Relaxed surfaces of NiB (Cmcm)

Miller indices refer to the conventional cell with roughly a = 2.9 Å, b = 7.3 Å, c = 3.0 Å. A slab's termination, or an adsorbate's site, needn't be the most stable one. Unless it was free, the lattice is the bulk crystal's, which may come from another functional.

A (111) slab (8 B and 8 Ni atoms), relaxed in RPBE:
16
Lattice="3.9931 0 0 -1.1074 4.0762 0 0 0 20.8186" pbc="T T F"
B -0.089 3.839 7.07
Ni 0.966 1.876 7.233
Ni 2.967 0.234 7.537
B 2.946 2.443 7.549
B -0.132 1.607 8.951
Ni -0.111 3.78 9.207
Ni 1.883 2.149 9.635
B 2.981 0.252 9.754
B 2.79 3.485 11.065
Ni -0.105 1.588 11.184
Ni 0.782 4.033 11.612
B 1.91 2.13 11.868
B 2.825 1.295 13.27
Ni 2.805 3.503 13.281
Ni 0.813 1.862 13.586
B 0.76 3.975 13.748

A (111) slab with H added as an adsorbate (16 B, 1 H and 16 Ni atoms), relaxed in RPBE with the first 16 atoms held:
33
Lattice="2.8857 4.0762 0 -5.1005 4.0762 0 0 0 20.8186" pbc="T T F"
B -4.082 3.839 5.82
B -0.089 3.839 5.82
Ni 0.966 1.876 5.983
Ni -0.142 5.952 5.983
B -1.047 2.443 6.299
Ni -2.134 4.311 6.287
Ni 1.859 4.311 6.287
B -2.154 6.519 6.299
B -0.132 1.607 7.701
B -1.239 5.684 7.701
Ni -4.104 3.78 7.957
Ni -0.111 3.78 7.957
Ni -2.11 2.149 8.385
Ni -3.217 6.226 8.385
B -2.119 4.329 8.504
B 1.874 4.329 8.504
B -1.201 3.477 9.808
B -2.29 7.555 9.817
Ni -0.1 1.579 9.928
Ni -1.223 5.654 9.944
Ni 0.792 4.031 10.309
Ni -3.204 3.992 10.408
B -2.089 2.116 10.607
B -3.199 6.191 10.604
B -1.17 1.305 12.013
Ni -1.154 3.506 11.957
B -2.316 5.349 11.986
Ni -2.346 7.592 11.982
Ni 0.792 1.889 12.318
Ni -0.312 5.914 12.327
B 0.744 3.999 12.488
B -3.238 4.025 12.603
H -3.321 3.252 13.595

A (111) slab with H added as an adsorbate (16 B, 1 H and 16 Ni atoms), relaxed in RPBE with the first 16 atoms held:
33
Lattice="2.8857 4.0762 0 -5.1005 4.0762 0 0 0 20.8186" pbc="T T F"
B -4.082 3.839 5.82
B -0.089 3.839 5.82
Ni 0.966 1.876 5.983
Ni -0.142 5.952 5.983
B -1.047 2.443 6.299
Ni -2.134 4.311 6.287
Ni 1.859 4.311 6.287
B -2.154 6.519 6.299
B -0.132 1.607 7.701
B -1.239 5.684 7.701
Ni -4.104 3.78 7.957
Ni -0.111 3.78 7.957
Ni -2.11 2.149 8.385
Ni -3.217 6.226 8.385
B -2.119 4.329 8.504
B 1.874 4.329 8.504
B -1.202 3.488 9.808
B -2.305 7.562 9.818
Ni -0.103 1.592 9.933
Ni -1.22 5.664 9.958
Ni -3.22 4.029 10.359
Ni 0.783 4.046 10.352
B -2.08 2.139 10.604
B -3.18 6.221 10.639
B -1.183 1.321 12.014
Ni -1.189 3.529 12.017
B -2.285 5.415 12.082
Ni -2.294 7.621 12.09
Ni 0.772 1.909 12.33
Ni -0.284 5.98 12.377
B -3.231 4.037 12.478
B 0.747 3.999 12.5
H -1.754 6.226 13.111
